Relaxed surfaces of Ag2Ti2VPO10 (P21)

Miller indices refer to the conventional cell with roughly a = 6.7 Å, b = 8.7 Å, c = 7.2 Å, beta = 114.3°. A slab's termination, or an adsorbate's site, needn't be the most stable one. Unless it was free, the lattice is the bulk crystal's, which may come from another functional.

A (100) slab (8 Ag, 40 O, 4 P, 8 Ti and 4 V atoms), relaxed in r2SCAN+rVV10:
64
Lattice="7.2081 0 0 0 8.7191 0 0 0 26.4187" pbc="T T F"
O 1.798 3.913 7.257
O 5.171 4.938 7.638
O 3.414 1.74 7.947
Ag 5.779 2.839 8.135
Ag 2.387 5.888 8.064
O 6.877 6.806 8.117
O 5.684 0.442 8.276
V 2.112 2.801 8.406
O 2.138 8.145 8.372
O 0.732 1.736 8.63
P 5.694 5.933 8.634
Ti 0.364 8.529 8.684
Ti 4.003 0.121 8.775
O 4.547 6.91 9.082
O 2.567 3.638 9.868
O 6.257 5.167 9.872
O 0.124 8.261 10.474
O 3.812 0.67 10.569
O 1.918 6.139 11.044
O 5.461 2.483 11.098
Ag 0.769 1.526 11.631
Ti 2.584 4.319 11.606
Ti 6.155 4.318 11.584
P 4.364 1.599 11.719
O 0.647 3.781 11.729
O 4.258 4.9 11.658
V 0.732 7.126 11.718
Ag 4.374 7.174 11.722
O 3.189 2.451 12.242
O 6.689 6.164 12.355
O 4.908 0.655 12.793
O 1.421 8.094 12.919
O 5.787 3.734 13.5
O 2.3 5.014 13.625
O 0.519 1.805 14.064
O 4.019 6.811 14.177
Ag 2.835 2.815 14.697
V 6.476 2.767 14.701
P 2.844 5.959 14.699
O 6.561 8.141 14.689
O 2.951 0.541 14.761
Ag 6.439 5.885 14.787
Ti 1.053 8.678 14.835
Ti 4.624 8.679 14.813
O 1.747 6.842 15.321
O 5.29 1.779 15.375
O 3.396 5.029 15.849
O 7.084 3.901 15.945
O 0.952 0.807 16.547
O 4.641 7.997 16.551
O 2.661 2.551 17.337
Ti 3.205 4.481 17.644
Ti 6.845 4.169 17.735
P 1.514 1.573 17.785
O 6.476 6.096 17.788
O 5.07 3.785 18.047
V 5.096 7.16 18.013
O 1.524 4.801 18.143
O 0.331 2.446 18.301
Ag 1.429 7.199 18.284
Ag 4.821 1.528 18.354
O 3.794 6.1 18.472
O 2.037 0.578 18.781
O 5.41 8.273 19.162

A (100) slab (8 Ag, 40 O, 4 P, 8 Ti and 4 V atoms), relaxed in r2SCAN+rVV10 with the first 28 atoms held:
64
Lattice="7.2081 0 0 0 8.7191 0 0 0 26.3028" pbc="T T F"
O 0.518 1.764 11.025
O 4.016 6.872 11.085
Ti 4.538 0.055 11.597
O 2.883 0.592 11.629
V 6.495 2.79 11.62
Ag 2.771 2.869 11.594
Ag 6.358 5.856 11.598
P 2.886 5.958 11.624
O 6.497 8.151 11.655
Ti 0.98 8.63 11.693
O 1.752 6.831 12.205
O 5.252 1.813 12.26
O 3.456 5.019 12.71
O 7.148 3.8 12.836
O 4.451 8.159 13.467
O 0.935 0.66 13.593
O 6.347 6.172 14.043
O 2.639 2.472 14.098
O 5.102 3.792 14.648
Ti 3.411 4.271 14.61
Ag 5.241 1.497 14.705
P 1.505 1.598 14.679
Ti 7.061 4.415 14.706
O 1.508 4.951 14.673
V 5.104 7.149 14.683
Ag 1.62 7.229 14.709
O 0.375 2.512 15.218
O 3.873 6.123 15.277
O 0.323 8.306 7.304
O 3.741 0.6 7.604
O 2.008 6.151 7.91
O 5.469 2.456 8.045
Ag 1.032 1.536 8.066
Ag 4.413 7.245 8.133
O 4.287 4.831 8.155
O 0.737 3.812 8.253
V 0.702 7.202 8.443
P 4.289 1.591 8.594
Ti 6.171 4.181 8.569
Ti 2.599 4.527 8.648
O 6.548 6.103 8.685
O 3.152 2.595 9.027
O 4.859 0.832 9.828
O 1.206 8.022 9.875
O 5.898 3.871 10.359
O 2.356 5.054 10.474
O 2.035 0.694 15.829
O 5.701 8.23 15.944
O 3.185 3.662 16.428
O 6.741 5.192 16.475
O 1.239 6.955 17.275
O 5.051 1.744 17.617
Ti 1.792 0.168 17.655
P 0.102 5.951 17.709
Ti 5.428 8.541 17.734
V 3.689 2.842 17.86
O 3.654 8.171 18.05
O 0.104 0.471 18.148
Ag 7.186 2.885 18.17
Ag 3.359 5.896 18.237
O 6.13 6.816 18.257
O 2.383 1.791 18.393
O 0.65 4.96 18.699
O 4.068 3.947 18.999

A (11-1) slab (12 Ag, 60 O, 6 P, 12 Ti and 6 V atoms), relaxed in r2SCAN+rVV10 with the first 50 atoms held:
96
Lattice="7.5295 0 0 -3.3259 10.5029 0 0 0 31.1023" pbc="T T F"
O 2.193 2.235 11.737
O 0.568 7.429 11.755
O 4.382 0.589 11.879
O 2.737 5.778 11.899
O 4.6 3.304 12.211
O 2.929 8.536 12.24
Ag -0.726 9.355 12.644
Ag 0.726 3.987 12.817
Ti 3.661 2.099 13.043
Ti 1.871 7.088 13.175
Ag 4.695 5.234 13.422
Ag 2.835 10.387 13.569
O 2.472 0.713 13.989
O 0.854 5.937 14.03
O 2.706 3.45 14.184
O 1.059 8.634 14.196
O 3.388 7.072 14.543
O 5.009 1.868 14.55
O -2.737 9.183 14.648
O -1.056 3.937 14.714
O -0.062 1.617 14.846
O -1.683 6.893 14.887
P 6.253 2.491 15.227
P 4.603 7.755 15.208
Ti 1.455 0.357 15.379
Ti -0.335 5.586 15.671
V 2.501 3.49 15.877
V 0.825 8.735 15.887
O -0.568 9.675 16.231
O 1.132 4.428 16.292
O 2.267 1.887 16.423
O 0.62 7.153 16.49
O 3.894 4.165 16.616
O 2.193 9.474 16.598
O 4.382 7.827 16.74
O 6.063 2.513 16.76
O 0.397 0.039 17.072
O -1.274 5.271 17.102
Ag 2.6 6.09 17.505
Ag 4.052 0.722 17.678
Ti 3.661 9.337 17.905
Ti 5.197 3.824 18.036
Ag 0.491 1.97 18.283
Ag -1.369 7.122 18.43
O 4.18 2.672 18.891
O 2.472 7.951 18.85
O 6.032 0.185 19.045
O 4.385 5.369 19.057
O -0.816 3.807 19.404
O -2.52 9.106 19.411
O 0.462 6.392 7.268
Ag 0.632 8.452 8.306
Ti 0.09 5.552 8.674
Ag 2.875 2.978 8.98
O -1.008 4.05 8.971
O 1.161 1.665 9.227
O -0.92 6.916 9.502
O 0.239 10.192 9.623
O 1.68 5.315 9.687
O 4.824 1.887 9.781
O 3.312 7.224 9.87
O 4.082 4.8 9.983
O 2.679 10.186 10.108
P 4.662 0.43 10.344
P 2.991 5.796 10.373
Ti 5.694 3.497 10.484
V 0.922 1.482 10.833
Ti 3.83 8.837 10.856
V -0.921 6.777 11.21
O -0.524 2.402 11.262
O -2.478 10.286 11.253
O -1.025 5.101 11.526
O -2.264 7.657 11.725
O -0.033 8.837 19.383
O 2.285 0.694 19.541
O 0.482 5.942 19.662
O 1.645 3.658 19.762
P -1.187 9.711 19.902
P 0.355 4.477 20.184
Ti 1.465 7.595 20.168
Ti 2.999 2.501 20.585
V 5.728 0.142 20.745
V 4.066 5.582 20.766
O 4.552 1.273 21.129
O 2.617 6.455 21.105
O 1.9 9.1 21.275
O 3.914 3.947 21.392
O -1.166 9.58 21.446
O 7.145 0.599 21.641
O 5.272 6.378 21.565
O 0.15 4.416 21.668
Ag 6.003 3.049 21.999
O 2.169 1.952 22.072
Ti 1.251 0.37 22.486
Ag -2.438 7.993 22.997
O -2.232 10.005 23.93

A (10-2) slab (12 Ag, 60 O, 6 P, 12 Ti and 6 V atoms), relaxed in r2SCAN+rVV10 with the first 36 atoms held:
96
Lattice="8.7191 0 0 0 12.334 0 0 0 26.2817" pbc="T T F"
O 6.172 9.446 10.925
O 2.472 3.237 11.034
O 6.831 5.229 11.673
O 0.703 1.61 11.833
O 8.122 7.632 11.787
O 1.813 11.354 11.782
Ag 7.229 2.762 12.123
Ag 1.497 8.93 12.105
P 1.598 2.806 12.234
O 4.951 2.811 12.23
O 3.792 9.005 12.236
V 7.149 8.97 12.239
Ti 8.63 5.835 12.373
Ti 0.055 12.103 12.407
O 0.66 3.956 12.66
O 1.764 6.556 12.746
O 8.159 10.26 12.731
O 6.872 0.344 12.859
O 2.512 2.416 13.423
O 6.123 8.537 13.536
O 3.8 4.834 13.55
O 5.019 11.137 13.621
Ti 4.415 2.99 13.875
Ti 4.271 9.258 13.909
V 2.79 6.123 14.043
O 8.151 6.088 14.045
P 5.958 12.287 14.048
O 0.592 12.282 14.052
Ag 5.856 6.163 14.176
Ag 2.869 12.332 14.159
O 5.063 1.149 14.449
O 6.172 3.739 14.499
O 3.762 7.461 14.495
O 2.472 9.864 14.609
O 6.831 11.856 15.247
O 1.813 5.647 15.357
O 6.271 2.489 7.048
O 2.262 8.767 7.161
O 8.058 0.671 7.995
O 0.554 7.187 8.237
V 7.239 2.258 8.259
O 8.353 3.754 8.329
P 1.514 8.458 8.373
Ag 1.616 3.01 8.471
Ag 7.117 8.923 8.591
O 3.605 2.549 8.722
O 5.074 8.491 8.692
O 0.459 9.647 8.74
Ti 8.515 5.589 8.885
Ti 0.142 11.62 8.898
O 1.825 12.278 9.152
O 6.764 6.042 9.313
O 6.255 2.134 9.696
O 2.372 8.201 9.675
O 3.802 10.544 9.995
O 4.916 4.56 10.131
Ti 4.389 2.624 10.214
Ti 4.295 8.631 10.167
O 0.547 5.481 10.404
O 8.125 11.788 10.445
P 5.872 5.673 10.547
V 2.85 11.83 10.492
Ag 2.797 5.68 10.597
Ag 5.894 11.882 10.652
O 3.888 0.793 10.875
O 5.008 6.877 10.951
O 0.649 8.217 15.33
O 8.248 1.966 15.406
Ag 1.534 3.211 15.629
P 1.513 9.42 15.735
Ag 7.156 9.414 15.685
O 3.765 3.305 15.837
V 7.209 3.263 15.789
O 4.906 9.612 15.877
Ti 0.029 0.135 16.067
Ti 8.655 6.462 16.115
O 0.557 10.533 16.151
O 8.161 4.549 16.287
O 1.895 0.625 16.586
O 6.731 6.892 16.607
O 2.404 9.051 16.968
O 6.185 2.815 17.13
Ti 4.502 3.473 17.383
Ti 4.155 9.504 17.397
O 4.819 5.446 17.542
O 7.964 0.21 17.56
O 0.715 6.602 17.59
Ag 2.757 6.17 17.691
Ag 5.976 12.083 17.81
P 5.874 6.635 17.908
V 2.88 0.501 18.022
O 4.914 7.906 18.044
O 3.993 11.339 17.952
O 3.699 2.088 18.287
O 6.622 6.326 19.121
O 1.911 0.27 19.234
